Relaxed structures from a DFT study of these cases:
- the reaction O-H* + Ru(EtCp)2 → O-Ru(EtCp)* + EtCpH (Ru(EtCp)2 = bis(ethylcyclopentadienyl)ruthenium) at a full inhibitor layer of (dimethylamino)trimethylsilane (bound by SiMe3(NMe2) + H* → SiC3H9* + C2H7N; 3.4 per nm²), less one molecule per cell, on amorphous TiO2 with 4.1 OH per nm²
- bis(ethylcyclopentadienyl)ruthenium adsorbed on a full inhibitor layer of (dimethylamino)trimethylsilane (bound by SiMe3(NMe2) + H* → SiC3H9* + C2H7N; 3.4 per nm²), less one molecule per cell, on amorphous TiO2 with 4.1 OH per nm²
- the reaction O-[C3H9Si]* + Ru(EtCp)2 → O-Ru(EtCp)* + [C3H9Si]EtCp (Ru(EtCp)2 = bis(ethylcyclopentadienyl)ruthenium) at a full inhibitor layer of (dimethylamino)trimethylsilane (bound by SiMe3(NMe2) + H* → SiC3H9* + C2H7N; 3.4 per nm²), less one molecule per cell, on amorphous TiO2 with 4.1 OH per nm²
- the reaction O-[C3H9Si]* + Ru(EtCp)2 → O-Ru(EtCp)* + [C3H9Si]EtCp (Ru(EtCp)2 = bis(ethylcyclopentadienyl)ruthenium) at a full inhibitor layer of (dimethylamino)trimethylsilane (bound by SiMe3(NMe2) + H* → SiC3H9* + C2H7N; 3.4 per nm²) on amorphous TiO2 with 4.1 OH per nm²
- bis(ethylcyclopentadienyl)ruthenium adsorbed on a full inhibitor layer of (dimethylamino)trimethylsilane (bound by SiMe3(NMe2) + H* → SiC3H9* + C2H7N; 3.4 per nm²) on amorphous TiO2 with 4.1 OH per nm²

They can include metastable forms and reference structures, such as a clean host or a free molecule. Learned potentials proposed many of the starting structures, and made any amorphous part.

A slab (C15H46O75Si5Ti36), relaxed in r2SCAN+rVV10 with the first 47 atoms held:
177
Lattice="13 0 0 -6.5 11.2583 0 0 0 30" pbc="T T F"
O 7.145 3.862 6
O -3.152 5.491 6.403
O 4.19 3.112 6.476
O 3.922 0.177 6.751
Ti 8.773 4.061 6.781
O -2.293 8.465 6.923
O 9.6 2.466 7.042
Ti 5.65 3.967 7.07
Ti -2.344 6.75 7.475
Ti 3.905 1.723 7.724
O 5.365 5.664 7.66
Ti -2.189 10.043 7.885
O -0.652 6.258 7.987
Ti 9.406 1.253 8.396
O 8.118 4.448 8.43
O 4.618 8.38 8.356
O 4.009 11.092 8.418
O 5.609 2.754 8.466
O 7.615 0.843 8.588
O 2.293 1.978 8.579
O -0.467 9.516 8.633
O -3.709 9.711 8.83
Ti 5.281 6.845 9.042
O 4.681 0.531 9.054
O -3.212 6.684 9.059
O 7.301 7.459 9.077
O 1.489 4.777 9.332
O 6.505 10.214 9.357
Ti 4.756 9.804 9.48
Ti 6.247 1.338 9.596
Ti 8.244 5.801 9.605
Ti 0.101 5.889 9.558
Ti -5.105 9.102 9.731
O 9.809 2.031 9.945
O 3.756 6.204 9.909
Ti 1.299 1.832 10.098
Ti 0.307 9.35 10.187
O 2.165 9.78 10.227
O -0.526 1.768 10.281
O 6.402 5.481 10.282
O 0.693 7.411 10.531
Ti 2.87 4.807 10.566
O -1.097 5.112 10.661
O 4.293 3.589 10.766
O 5.373 8.192 10.752
O -0.17 11.157 10.923
O 1.778 0.325 10.963
O 6.781 2.582 11.072
Ti 10.977 1.405 11.199
O 8.896 5.035 11.151
O 1.812 3.076 11.342
O -1.379 8.971 11.253
O 4.435 10.675 11.291
Ti 5.805 4.252 11.447
O -4.341 8.817 11.428
Ti -2.459 4.94 11.83
Ti 2.683 10.12 11.954
O 8.865 0.716 12.061
O 10.75 3.06 12.097
O 1.929 5.515 12.089
Ti 1.491 7.287 12.305
Ti 5.075 7.487 12.343
Ti -2.774 8.59 12.337
O 4.649 5.585 12.441
O 3.116 8.079 12.367
O 0.934 9.36 12.439
O -2.448 6.759 12.536
Ti 7.563 1.829 12.636
Ti 2.123 0.002 12.7
Ti -0.7 10.484 12.65
O -2.668 10.673 12.72
O 6.808 6.969 12.955
O 11.833 1.167 13.113
Ti 1.791 3.314 13.193
O 6.267 3.901 13.336
O 6.407 0.709 13.503
O -5.679 10.251 13.516
O 2.023 1.565 13.581
O 5.37 8.842 13.598
O 8.517 2.776 13.837
O -2.287 4.717 13.784
Ti -1.536 2.973 13.895
O 0.185 3.639 13.929
O 0.519 6.931 13.919
O -1.26 9.119 13.901
O 3.437 10.449 13.934
Ti 5.374 10.753 13.895
H 0.235 6.008 14.026
Ti 7.28 8.304 14.04
O -3.827 8.147 14.073
O 3.22 3.926 14.156
Ti 4.741 4.834 14.205
Ti -2.989 6.411 14.409
Ti 7.62 3.972 14.941
O 8.46 5.546 14.991
O 4.427 6.419 15.024
Ti -0.493 8.303 15.288
O 1.235 9.022 15.414
O 10.878 2.445 15.507
O -1.664 6.792 15.501
H 2.519 0.156 15.567
Ti 2.71 9.991 15.574
O 5.774 11.097 15.585
H 4.789 1.264 15.684
O 5.814 4.145 15.765
O 6.764 7.992 15.763
H -4.32 9.778 16.177
H 0.691 2.557 16.267
Ti 5.07 7.563 16.294
O 3.96 8.971 16.395
C -4.412 10.844 16.391
O 8.966 0.289 16.476
H 6.351 1.104 16.49
O 8.2 3.14 16.457
H 2.82 3.374 16.522
C 5.325 1.454 16.618
Ti 9.563 1.989 16.689
Si 0.369 0.157 16.817
O -1.112 9.052 16.814
Si 5.227 3.25 17.085
C 0.422 1.98 17.153
C 3.456 3.768 17.312
H 3.352 4.855 17.327
H -3.783 11.047 17.264
H 4.864 0.828 17.386
H -0.526 2.359 17.53
H 1.186 2.161 17.914
H -3.547 7.498 17.883
H -0.721 6.152 17.969
O 4.995 6.865 17.961
H 6.241 9.457 18.216
H 3.085 3.39 18.267
H 0.713 7.122 18.319
C 6.259 10.54 18.34
O 10.177 2.19 18.363
Si -1.341 8.524 18.362
H 7.169 3.156 18.621
C 6.188 3.627 18.634
C -0.334 6.96 18.594
H -3.748 9.081 18.633
H 5.255 10.883 18.595
C -3.15 8.168 18.651
H 6.321 4.704 18.754
H 2.481 8.476 18.849
H -2.626 5.127 19.23
H -6.081 10.766 19.184
H 3.802 9.554 19.277
H 0.311 10.117 19.285
H -1.322 10.772 19.409
H 5.636 3.251 19.5
Si 4.458 7.148 19.511
C 3.311 8.62 19.545
C -0.728 9.861 19.511
H 8.712 4.674 19.603
H 2.571 5.528 19.577
H -0.347 6.622 19.634
H -3.301 7.686 19.621
Si 10.268 2.761 19.914
H -0.305 3.26 19.91
C 9.75 4.551 19.917
H 4.057 4.767 20.156
C 3.483 5.693 20.153
H 6.559 8.257 20.247
H -0.599 1.59 20.403
C -0.966 2.615 20.493
H 2.885 8.731 20.547
H 8.11 1.768 20.612
H 6.604 6.524 20.571
C 5.961 7.408 20.585
H -0.778 9.545 20.556
H 9.448 0.663 20.931
H 9.857 4.991 20.913
C 9.142 1.712 20.965
H 3.187 5.906 21.185
H -0.882 2.911 21.542
H 5.669 7.592 21.622
H 9.157 2.032 22.01

A slab (C29H64O75RuSi5Ti36), relaxed in r2SCAN+rVV10 with the first 47 atoms held:
210
Lattice="13 0 0 -6.5 11.2583 0 0 0 32.5" pbc="T T F"
O 7.145 3.862 6
O -3.152 5.491 6.403
O 4.19 3.112 6.476
O 3.922 0.177 6.751
Ti 8.773 4.061 6.781
O -2.293 8.465 6.923
O 9.6 2.466 7.042
Ti 5.65 3.967 7.07
Ti -2.344 6.75 7.476
Ti 3.905 1.723 7.724
O 5.365 5.664 7.66
Ti -2.189 10.043 7.885
O -0.652 6.258 7.987
Ti 9.406 1.253 8.396
O 8.118 4.448 8.43
O 4.618 8.38 8.356
O 4.009 11.092 8.418
O 5.609 2.754 8.466
O 7.615 0.843 8.588
O 2.293 1.978 8.579
O -0.467 9.516 8.633
O -3.709 9.711 8.83
Ti 5.281 6.845 9.042
O 4.681 0.531 9.054
O -3.212 6.684 9.059
O 7.301 7.459 9.077
O 1.489 4.777 9.332
O 6.505 10.214 9.358
Ti 4.756 9.804 9.48
Ti 6.247 1.338 9.596
Ti 8.244 5.801 9.605
Ti 0.101 5.889 9.558
Ti -5.105 9.102 9.731
O 9.809 2.031 9.945
O 3.756 6.204 9.909
Ti 1.299 1.832 10.098
Ti 0.307 9.35 10.187
O 2.165 9.78 10.227
O -0.526 1.768 10.281
O 6.402 5.481 10.282
O 0.693 7.411 10.531
Ti 2.87 4.807 10.566
O -1.097 5.112 10.661
O 4.293 3.589 10.766
O 5.373 8.192 10.752
O -0.17 11.157 10.923
O 1.778 0.325 10.963
O 6.799 2.582 11.054
Ti 10.975 1.432 11.217
O 8.916 5.05 11.153
O 1.806 3.085 11.328
O -1.372 8.97 11.258
O 4.443 10.681 11.309
Ti 5.817 4.235 11.436
O -4.333 8.801 11.422
Ti -2.443 4.941 11.85
Ti 2.678 10.131 11.953
O 8.865 0.725 12.061
O 10.764 3.075 12.123
O 1.918 5.503 12.107
Ti 1.477 7.287 12.318
Ti 5.052 7.459 12.322
O 3.106 8.059 12.348
Ti -2.769 8.591 12.339
O 4.648 5.556 12.443
O 0.934 9.369 12.447
Ti 7.579 1.861 12.643
O -2.422 6.764 12.563
Ti -0.697 10.496 12.644
O -2.672 10.672 12.715
Ti -4.386 11.253 12.692
O 6.806 6.939 12.924
O 11.781 1.169 13.159
Ti 1.777 3.346 13.183
O 6.299 3.864 13.31
O -5.727 10.226 13.437
O 6.421 0.725 13.484
O 1.997 1.579 13.52
O 5.347 8.791 13.582
O 8.575 2.781 13.836
O -2.262 4.735 13.822
Ti 5.349 10.715 13.837
O -1.263 9.141 13.908
O 3.414 10.378 13.913
Ti -1.546 2.974 13.978
O 0.189 3.622 13.963
O 0.545 7.013 13.962
Ti 7.267 8.273 13.995
H 0.258 6.098 14.114
O -3.834 8.145 14.07
O 3.24 3.888 14.153
Ti 4.766 4.785 14.189
Ti -2.961 6.424 14.438
Ti 7.688 3.959 14.968
O 8.494 5.563 15.011
O 4.441 6.359 15.042
H 2.377 0.388 15.318
Ti -0.568 8.413 15.371
H 4.808 1.178 15.529
O 5.739 10.985 15.548
O 10.992 2.53 15.644
O -1.646 6.857 15.555
O 1.152 9.121 15.569
H -4.162 9.896 15.64
Ti 2.723 9.968 15.581
O 5.848 4.09 15.733
O 6.745 7.958 15.724
H 6.463 1.055 16.105
C -4.373 10.881 16.053
Ti 5.077 7.502 16.299
O 9.104 0.295 16.413
C 5.449 1.337 16.4
O 3.909 8.874 16.442
H 0.474 2.423 16.532
H 2.874 3.113 16.477
O 8.264 3.144 16.461
Si -6.081 11.194 16.714
O -1.35 9.253 16.797
Ti 9.649 2 16.851
H -3.668 11.027 16.87
Si 5.306 3.092 16.982
H 5.123 0.631 17.166
C 0.381 1.683 17.327
C 3.512 3.482 17.278
H -4.255 8.221 17.316
H 3.338 4.555 17.387
H -1.125 3.939 17.65
H -3.224 6.876 17.784
H -0.537 1.887 17.882
H 1.224 1.816 18.009
O 5.093 6.72 17.953
H 6.628 9.054 18.002
H 7.508 0.753 18.085
H -1.008 5.621 18.132
C -3.548 7.877 18.073
H 3.204 2.994 18.207
C 6.485 10.121 18.169
H 2.247 7.848 18.32
Si -2.08 9.012 18.254
H -2.507 4.727 18.4
C -1.419 4.65 18.421
H 2.702 9.947 18.439
H 5.44 10.303 18.43
H 7.248 3.011 18.544
C 6.266 3.473 18.525
H 2.075 6.11 18.512
O 9.939 2.038 18.565
H 6.408 4.554 18.592
H -3.38 11.192 18.717
C 7.732 0.283 19.028
C 2.451 7.016 18.994
H -0.385 7.363 19.047
H -4.09 7.793 19.021
H -5.897 10.394 19.03
H 1.521 4.069 19.118
C 2.141 10.454 19.205
C -2.588 10.588 19.156
H -1.723 11.232 19.33
H 5.7 3.16 19.403
Si 4.263 6.811 19.381
C -0.81 8.298 19.409
H 0.008 9.009 19.533
H 1.86 7.164 19.902
C 1.054 3.706 20.033
H 4.012 4.398 20.011
H 12.367 0.795 20.069
H 1.223 2.628 20.077
Si -0.776 4.142 20.097
H 4.745 9.193 20.061
H -2.944 10.26 20.14
C 7.192 0.665 20.279
Ru 9.413 0.939 20.334
H 9.416 4.986 20.283
H 7.966 4.01 20.404
H -1.249 8.114 20.39
C 4.97 8.194 20.428
H 6.47 1.446 20.456
C 4.423 5.298 20.464
H 6.059 8.096 20.465
C 2.154 10.17 20.597
C 11.623 1.218 20.729
H 5.453 5.102 20.766
H 1.579 4.157 20.878
C 8.661 4.621 20.978
C -1.51 2.694 21.062
H -0.128 6.301 21.124
H 2.72 9.388 21.079
C -0.892 5.554 21.343
C 1.258 11.065 21.271
H 3.843 5.504 21.371
H 8.123 5.487 21.372
H -1.856 6.065 21.358
H 4.599 8.102 21.453
C 10.969 0.481 21.74
C 10.091 2.626 21.669
H -0.821 2.85 21.925
H 4.632 10.703 21.997
C 9.273 3.802 22.108
H -1.228 10.421 22.196
C 10.011 1.37 22.333
H -0.694 5.171 22.348
H -0.169 9.04 22.465
H 9.905 4.45 22.73
C 0.816 10.965 22.692
H 8.471 3.44 22.76
C -0.406 10.048 22.809
H 7.069 0.701 23.075
H 9.344 1.132 23.147
H 1.627 10.569 23.311
H -0.746 9.988 23.844

A slab (C19H46O75RuSi4Ti36), relaxed in r2SCAN+rVV10 with the first 47 atoms held:
181
Lattice="13 0 0 -6.5 11.2583 0 0 0 32.5" pbc="T T F"
O 7.145 3.862 6
O -3.152 5.491 6.403
O 4.19 3.112 6.476
O 3.922 0.177 6.751
Ti 8.773 4.061 6.781
O -2.293 8.465 6.923
O 9.6 2.466 7.042
Ti 5.65 3.967 7.07
Ti -2.344 6.75 7.476
Ti 3.905 1.723 7.724
O 5.365 5.664 7.66
Ti -2.189 10.043 7.885
O -0.652 6.258 7.987
Ti 9.406 1.253 8.396
O 8.118 4.448 8.43
O 4.618 8.38 8.356
O 4.009 11.092 8.418
O 5.609 2.754 8.466
O 7.615 0.843 8.588
O 2.293 1.978 8.579
O -0.467 9.516 8.633
O -3.709 9.711 8.83
Ti 5.281 6.845 9.042
O 4.681 0.531 9.054
O -3.212 6.684 9.059
O 7.301 7.459 9.077
O 1.489 4.777 9.332
O 6.505 10.214 9.358
Ti 4.756 9.804 9.48
Ti 6.247 1.338 9.596
Ti 8.244 5.801 9.605
Ti 0.101 5.889 9.558
Ti -5.105 9.102 9.731
O 9.809 2.031 9.945
O 3.756 6.204 9.909
Ti 1.299 1.832 10.098
Ti 0.307 9.35 10.187
O 2.165 9.78 10.227
O -0.526 1.768 10.281
O 6.402 5.481 10.282
O 0.693 7.411 10.531
Ti 2.87 4.807 10.566
O -1.097 5.112 10.661
O 4.293 3.589 10.766
O 5.373 8.192 10.752
O -0.17 11.157 10.923
O 1.778 0.325 10.963
O 6.783 2.586 11.061
Ti 10.979 1.406 11.199
O 8.898 5.043 11.151
O 1.81 3.083 11.331
O -1.368 8.972 11.277
O 4.441 10.669 11.293
Ti 5.805 4.252 11.447
O -4.339 8.796 11.424
Ti -2.457 4.941 11.832
Ti 2.691 10.11 11.955
O 8.879 0.703 12.058
O 10.763 3.065 12.088
O 1.923 5.506 12.1
Ti 1.489 7.289 12.311
Ti 5.077 7.481 12.337
Ti -2.783 8.593 12.344
O 3.118 8.067 12.363
O 0.943 9.355 12.448
O 4.642 5.582 12.452
O -2.438 6.763 12.544
Ti 7.57 1.816 12.612
Ti 2.128 0.021 12.705
Ti -0.695 10.472 12.665
O -2.672 10.66 12.733
O 6.815 6.961 12.947
O 11.828 1.167 13.108
Ti 1.787 3.355 13.185
O 6.259 3.899 13.327
O 6.415 0.709 13.498
O -5.678 10.258 13.499
O 2.032 1.598 13.551
O 5.38 8.84 13.574
O 8.531 2.803 13.765
O -2.287 4.717 13.783
Ti -1.536 2.975 13.896
O 0.186 3.645 13.933
O 0.552 6.968 13.949
O 3.444 10.417 13.944
Ti 5.372 10.753 13.879
Ti 7.283 8.305 14.017
O -1.237 9.143 13.952
H 0.251 6.052 14.068
O -3.818 8.155 14.077
O 3.206 3.945 14.183
Ti 4.743 4.826 14.215
Ti -2.975 6.411 14.412
Ti 7.633 3.967 14.9
O 8.468 5.546 14.982
O 4.468 6.406 15.065
Ti -0.493 8.318 15.349
O 10.891 2.449 15.505
O -1.631 6.777 15.49
O 1.217 9.064 15.522
H 2.503 0.499 15.555
Ti 2.75 9.966 15.608
O 5.774 11.103 15.569
H 4.825 1.166 15.709
O 5.828 4.102 15.746
O 6.767 8.012 15.744
H -4.226 10.023 15.841
Ti 5.117 7.528 16.345
C -4.377 11.017 16.26
H 6.449 1.064 16.383
H 0.58 2.632 16.367
O 8.204 3.092 16.385
O 9.073 0.26 16.494
O 3.971 8.91 16.466
C 5.425 1.38 16.597
H 2.895 3.285 16.568
Ti 9.599 2.012 16.733
Si 0.387 0.185 16.778
O -1.199 8.971 16.894
Si 5.319 3.176 17.07
H -4.265 8.301 17.136
C 0.371 1.987 17.222
H -3.745 11.081 17.15
H 5.043 0.745 17.402
C 3.541 3.641 17.37
H 3.41 4.722 17.454
H -3.611 6.703 17.481
H -0.563 2.312 17.677
C -3.687 7.726 17.857
H 1.168 2.142 17.955
O 5.143 6.768 18.003
H 6.497 9.389 18.133
Si -2.005 8.435 18.238
H 3.193 3.188 18.302
H 2.371 7.907 18.325
C 6.361 10.464 18.265
O 10.234 2.478 18.361
H -0.789 6.283 18.374
H 0.777 11.225 18.45
H 5.307 10.663 18.477
H 7.283 3.015 18.584
C 6.341 3.56 18.575
H 6.563 4.628 18.632
H -4.274 7.683 18.781
H 2.051 6.275 18.901
H 3.077 9.916 18.973
H -2.808 10.674 19.035
C -1.006 7.098 19.069
C 2.556 7.213 19.146
H -6.056 10.764 19.142
C 7.842 0.025 19.369
C -2.179 9.872 19.427
H 5.775 3.289 19.467
Si 4.365 6.892 19.465
H -0.061 7.479 19.455
Ru 9.409 1.376 19.648
H -1.206 10.298 19.678
C 2.561 10.579 19.65
H -1.568 6.673 19.905
H 3.999 4.481 20.044
H 2.076 7.614 20.043
H 5.114 9.21 20.097
H -2.636 9.524 20.358
C 7.545 0.835 20.514
C 4.438 5.355 20.522
C 5.185 8.206 20.506
H 6.719 1.524 20.602
H 6.248 7.975 20.618
H 5.448 5.108 20.849
C 2.99 10.956 20.965
H 3.843 5.575 21.415
H 3.906 10.638 21.436
C 8.556 0.633 21.502
H 4.739 8.203 21.505
H 10.639 2.116 22.596
H 8.113 2.288 22.735
C 8.632 1.33 22.821
C 10.054 1.55 23.324
H 10.566 0.603 23.502
H 8.069 0.743 23.558
H 10.05 2.104 24.262

A slab (C26H56O75RuSi4Ti36), relaxed in r2SCAN+rVV10 with the first 47 atoms held:
198
Lattice="13 0 0 -6.5 11.2583 0 0 0 32.5" pbc="T T F"
O 7.145 3.862 6
O -3.152 5.491 6.403
O 4.19 3.112 6.476
O 3.922 0.177 6.751
Ti 8.773 4.061 6.781
O -2.293 8.465 6.923
O 9.6 2.466 7.042
Ti 5.65 3.967 7.07
Ti -2.344 6.75 7.476
Ti 3.905 1.723 7.724
O 5.365 5.664 7.66
Ti -2.189 10.043 7.885
O -0.652 6.258 7.987
Ti 9.406 1.253 8.396
O 8.118 4.448 8.43
O 4.618 8.38 8.356
O 4.009 11.092 8.418
O 5.609 2.754 8.466
O 7.615 0.843 8.588
O 2.293 1.978 8.579
O -0.467 9.516 8.633
O -3.709 9.711 8.83
Ti 5.281 6.845 9.042
O 4.681 0.531 9.054
O -3.212 6.684 9.059
O 7.301 7.459 9.077
O 1.489 4.777 9.332
O 6.505 10.214 9.358
Ti 4.756 9.804 9.48
Ti 6.247 1.338 9.596
Ti 8.244 5.801 9.605
Ti 0.101 5.889 9.558
Ti -5.105 9.102 9.731
O 9.809 2.031 9.945
O 3.756 6.204 9.909
Ti 1.299 1.832 10.098
Ti 0.307 9.35 10.187
O 2.165 9.78 10.227
O -0.526 1.768 10.281
O 6.402 5.481 10.282
O 0.693 7.411 10.531
Ti 2.87 4.807 10.566
O -1.097 5.112 10.661
O 4.293 3.589 10.766
O 5.373 8.192 10.752
O -0.17 11.157 10.923
O 1.778 0.325 10.963
O 6.783 2.581 11.073
Ti 10.977 1.407 11.202
O 8.901 5.044 11.151
O 1.811 3.074 11.343
O -1.375 8.968 11.25
O 4.435 10.676 11.289
Ti 5.804 4.251 11.445
O -4.347 8.806 11.433
Ti -2.455 4.946 11.835
Ti 2.688 10.106 11.957
O 8.878 0.708 12.073
O 10.749 3.065 12.1
O 1.916 5.514 12.086
Ti 1.484 7.285 12.308
Ti 5.069 7.48 12.336
Ti -2.77 8.587 12.334
O 4.628 5.578 12.413
O 3.112 8.077 12.364
O 0.935 9.362 12.438
O -2.435 6.758 12.546
Ti 7.572 1.819 12.629
Ti 2.137 0.022 12.704
Ti -0.695 10.486 12.653
O -2.664 10.666 12.722
O 6.807 6.96 12.921
O 11.822 1.168 13.12
Ti 1.779 3.319 13.197
O 6.238 3.912 13.341
O 6.413 0.709 13.507
O -5.666 10.279 13.518
O 2.05 1.576 13.597
O 5.385 8.857 13.555
O 8.498 2.811 13.806
O -2.275 4.726 13.793
Ti -1.552 2.973 13.9
O 0.173 3.625 13.935
O 0.521 6.939 13.925
O -1.245 9.121 13.902
Ti 5.37 10.752 13.894
H 0.232 6.019 14.04
Ti 7.307 8.321 13.967
O 3.439 10.424 13.953
O -3.808 8.145 14.064
O 3.178 3.959 14.179
Ti 4.712 4.852 14.186
Ti -2.985 6.411 14.428
Ti 7.576 3.973 14.933
O 4.44 6.469 14.947
O 8.473 5.518 15.011
Ti -0.491 8.326 15.305
O 1.263 9.006 15.447
O 10.825 2.45 15.504
O -1.667 6.821 15.526
H 4.275 1.502 15.617
Ti 2.752 9.952 15.609
O 5.738 11.06 15.596
O 6.807 8.014 15.679
O 5.756 4.189 15.761
H -4.063 10.847 15.784
H 1.08 2.29 16.08
Ti 5.139 7.554 16.242
H 5.864 1.129 16.299
O 8.099 3.058 16.42
O 9.025 0.244 16.532
C 4.893 1.582 16.517
O 3.98 8.918 16.464
H 2.667 3.965 16.612
Ti 9.518 1.985 16.69
H -4.639 9.451 16.707
C -4.59 10.539 16.69
O -1.083 9.172 16.789
Si 0.261 0.117 16.891
C 0.578 1.943 16.985
H -0.325 2.533 17.127
Si 5.057 3.35 17.063
H 4.418 0.975 17.292
C 3.392 4.116 17.409
H -3.964 10.855 17.529
H 3.502 5.186 17.589
H -2.628 5.414 17.736
H 1.25 2.132 17.827
O 5.327 6.717 17.817
H 0.984 7.294 18.051
O 10.134 2.336 18.346
H 2.986 3.666 18.321
H 8.729 5.113 18.301
H -0.591 6.513 18.27
Si -0.805 8.978 18.408
C 5.908 10.787 18.438
H 5.905 9.7 18.541
H 1.216 10.425 18.476
H 4.873 11.136 18.484
H 6.91 2.795 18.636
C 6.099 3.521 18.597
H 6.523 4.525 18.632
C 9.773 5.173 18.619
C 0.048 7.327 18.62
H 5.202 7.002 18.745
H -3.167 8.35 18.806
H 3.644 8.914 18.82
H 6.273 0.072 18.926
C 0.276 10.364 19.028
H -0.242 3.985 19.052
H -3.136 6.009 19.319
C -2.438 8.987 19.312
H 6.429 11.196 19.309
Si 10.33 3.586 19.42
H 3.054 6.359 19.434
H 7.309 7.582 19.362
H -2.857 9.994 19.368
H 5.465 3.39 19.479
H 0.306 7.134 19.665
C 3.454 8.528 19.81
C -0.868 3.689 19.896
C 3.142 7.172 20.137
H 0.52 10.217 20.084
H -0.501 2.728 20.267
H -2.322 8.62 20.336
C 7.019 7.514 20.4
H 2.221 4.483 20.646
H 8.241 3.171 20.693
H -0.727 4.431 20.688
H 6.574 5.332 20.66
C 9.305 3.217 20.935
C 3.435 9.284 21.018
C 6.636 6.32 21.089
H 7.236 9.617 21.128
H 3.63 10.343 21.103
Ru 4.977 7.746 21.187
H 3.852 4.497 21.322
C 6.993 8.588 21.339
H 9.591 2.263 21.384
C 2.918 7.08 21.547
C 2.79 4.557 21.574
H 9.445 4 21.685
C 3.106 8.393 22.086
H 2.529 3.696 22.191
C 2.485 5.862 22.3
H 1.405 5.929 22.482
C 6.371 6.648 22.456
C 6.598 8.055 22.602
H 5.415 4.881 23.148
H 3.013 8.66 23.128
H 2.958 5.867 23.287
H 7.873 4.55 23.493
H 6.481 8.615 23.519
C 6.028 5.692 23.551
C 7.277 5.109 24.216
H 5.416 6.206 24.298
H 7.905 5.903 24.625
H 7.009 4.433 25.03
